Relaxed structures from a DFT study of these cases:
- the sublimation Ga2(mmp)2(Me)4(s) → Ga2(mmp)2(Me)4(g); molecular crystal, 2 formula units per primitive cell, hypothetical packing copied from the In analogue
- the sublimation 1/2 Ga2(mmp)2(Me)4(s) → GaC7H17O2(g); molecular crystal, 2 formula units per primitive cell, hypothetical packing copied from the In analogue
- gaseous Ga2(mmp)2(Me)4 in the saturated vapor over solid Ga2(mmp)2(Me)4; molecular crystal, 2 formula units per primitive cell, hypothetical packing copied from the In analogue
- gaseous GaC7H17O2 in the saturated vapor over solid Ga2(mmp)2(Me)4; molecular crystal, 2 formula units per primitive cell, hypothetical packing copied from the In analogue
- gaseous GaC7H17O2, the monomer of Ga2(mmp)2(Me)4; 2 formula units per primitive cell, hypothetical packing copied from the In analogue

They can include metastable forms, forms that only their symmetry keeps from distorting, and reference structures, such as a clean host or a free molecule. Many lattices were held, and may come from another functional.

The crystal (GaC7H17O2), relaxed in rev-vdW-DF2 with the lattice free:
{"group": "P2_1/c", "cell": {"a": 8.112, "b": 14.898, "c": 9.121, "beta": 121.49}, "sites": [["C", "4e", 0.1078, 0.5345, 0.2364], ["C", "4e", 0.1267, 0.2279, 0.0908], ["C", "4e", 0.1342, 0.7078, 0.8966], ["C", "4e", 0.2388, 0.1399, 0.1284], ["C", "4e", 0.3521, 0.1206, 0.3221], ["C", "4e", 0.3671, 0.6041, 0.6746], ["C", "4e", 0.3755, 0.1475, 0.0608], ["Ga", "4e", 0.1415, 0.5534, 0.4647], ["H", "4e", 0.0373, 0.0083, 0.3562], ["H", "4e", 0.0501, 0.2431, 0.9515], ["H", "4e", 0.0529, 0.6479, 0.8226], ["H", "4e", 0.1264, 0.598, 0.1852], ["H", "4e", 0.2101, 0.6919, 0.0355], ["H", "4e", 0.2144, 0.014, 0.7436], ["H", "4e", 0.2263, 0.2156, 0.6613], ["H", "4e", 0.2407, 0.7257, 0.8617], ["H", "4e", 0.2541, 0.114, 0.3709], ["H", "4e", 0.2937, 0.1595, 0.9211], ["H", "4e", 0.3478, 0.5973, 0.7848], ["H", "4e", 0.3876, 0.6756, 0.6577], ["H", "4e", 0.4362, 0.0583, 0.3499], ["H", "4e", 0.453, 0.1761, 0.3921], ["H", "4e", 0.4606, 0.0855, 0.0874], ["H", "4e", 0.4775, 0.2035, 0.124], ["H", "4e", 0.4991, 0.0685, 0.7936], ["O", "4e", 0.0095, 0.7169, 0.356], ["O", "4e", 0.0992, 0.0702, 0.0355]]}

A free molecule (14 C, 2 Ga, 34 H and 4 O atoms), relaxed in rev-vdW-DF2:
54
pbc="F F F"
H 3.771 -1.984 2.762
H 2.754 -2.857 3.961
H 2.755 -1.058 3.921
H -3.771 1.984 -2.762
H -2.754 2.857 -3.961
H -2.755 1.058 -3.921
H -1.167 -3.201 0.112
H -0.658 -4.1 1.568
H 0.566 -3.333 0.52
H -2.165 -2.61 3.048
H -2.704 -1.775 1.573
H -2.018 -0.83 2.923
H 1.167 3.201 -0.112
H 0.658 4.1 -1.568
H -0.566 3.333 -0.52
H 2.165 2.61 -3.048
H 2.704 1.775 -1.573
H 2.018 0.83 -2.923
H 0.311 -2.799 3.565
H 0.376 -0.998 3.488
H -0.311 2.799 -3.565
H -0.376 0.998 -3.488
H 2.839 -2.363 -0.258
H 1.671 -1.977 -1.555
H 3.206 -1.077 -1.437
H 1.471 1.635 2.081
H 2.834 1.902 0.966
H 2.974 0.685 2.248
H -2.839 2.363 0.258
H -1.671 1.977 1.555
H -3.206 1.077 1.437
H -1.471 -1.635 -2.081
H -2.834 -1.902 -0.966
H -2.974 -0.685 -2.248
O 1.782 -2 2.324
O -1.782 2 -2.324
O -0.266 -0.788 0.933
O 0.266 0.788 -0.933
C 2.815 -1.972 3.301
C -2.815 1.972 -3.301
C -0.443 -3.221 0.938
C -1.941 -1.775 2.366
C 0.443 3.221 -0.938
C 1.941 1.775 -2.366
C 0.478 -1.931 2.895
C -0.478 1.931 -2.895
C -0.546 -1.929 1.757
C 0.546 1.929 -1.757
C 2.401 -1.548 -0.852
C 2.278 1.134 1.525
C -2.401 1.548 0.852
C -2.278 -1.134 -1.525
Ga 1.515 -0.226 0.311
Ga -1.515 0.226 -0.311

A free molecule (7 C, 1 Ga, 17 H and 2 O atoms), relaxed in rev-vdW-DF2:
27
pbc="F F F"
H 2.848 -0.424 -1.12
H 2.254 -2.117 -1.021
H 2.645 -1.209 0.488
H 0.533 1.662 -2.465
H -0.809 2.619 -1.794
H 0.86 3.252 -1.73
H 1.927 1.013 2.182
H 1.609 2.75 1.993
H 2.858 1.979 0.994
H -2.93 0.078 -0.914
H -2.351 -1.554 -1.364
H -1.377 -0.112 -1.768
H -2.481 -2.369 1.072
H -3.175 -0.772 1.473
H -1.748 -1.358 2.362
H -0.15 -2.394 -0.291
H 0.399 -1.613 1.245
O 0.904 -0.612 -0.514
O -1.021 0.651 0.85
Ga 0.484 1.453 0.094
C 2.242 -1.128 -0.536
C 0.246 2.344 -1.65
C 1.867 1.829 1.448
C -2.037 -0.558 -1.009
C -2.237 -1.338 1.377
C -0.025 -1.433 0.239
C -1.336 -0.639 0.357

A free molecule (7 C, 1 Ga, 17 H and 2 O atoms), relaxed in rev-vdW-DF2:
27
pbc="F F F"
H -1.407 -0.3 -2.727
H -1.187 -2.019 -2.251
H 0.238 -1.031 -2.744
H 1.758 2.886 -1.612
H 1.941 1.177 -2.057
H 0.654 2.173 -2.807
H -1.739 3.381 -0.208
H -1.991 2.182 1.091
H -2.542 1.837 -0.569
H -0.627 -0.146 3.014
H -1.052 -1.765 2.383
H -1.624 -0.296 1.544
H 1.413 -2.463 2.208
H 1.811 -0.895 2.968
H 2.576 -1.342 1.424
H -0.181 -2.407 0.031
H 1.256 -1.518 -0.616
O -0.588 -0.576 -0.873
O 0.91 0.631 0.989
Ga -0.005 1.481 -0.396
C -0.738 -1.014 -2.23
C 1.204 1.972 -1.875
C -1.745 2.307 0.028
C -0.781 -0.735 2.098
C 1.646 -1.404 2.007
C 0.292 -1.416 -0.082
C 0.509 -0.701 1.261
